Relaxed structures from a DFT study of gaseous Co(O)H; name: hydridooxocobalt

They can include metastable forms and fragments. An ion may have rearranged or come apart. Learned potentials proposed many of the starting structures.

The neutral form of Co(O)H (1 Co, 1 H and 1 O atoms, quintet), relaxed in ωB97X-D3(BJ):
3
pbc="F F F"
Co -0.016 0.012 0.023
O -0.868 -1.325 -0.35
H 0.884 1.313 0.327

The anion of Co(O)H (1 Co, 1 H and 1 O atoms, charge -1, quartet), relaxed in ωB97X-D3(BJ):
3
pbc="F F F"
Co 0.004 0.008 0.002
O -0.887 -1.364 -0.352
H 0.883 1.356 0.35
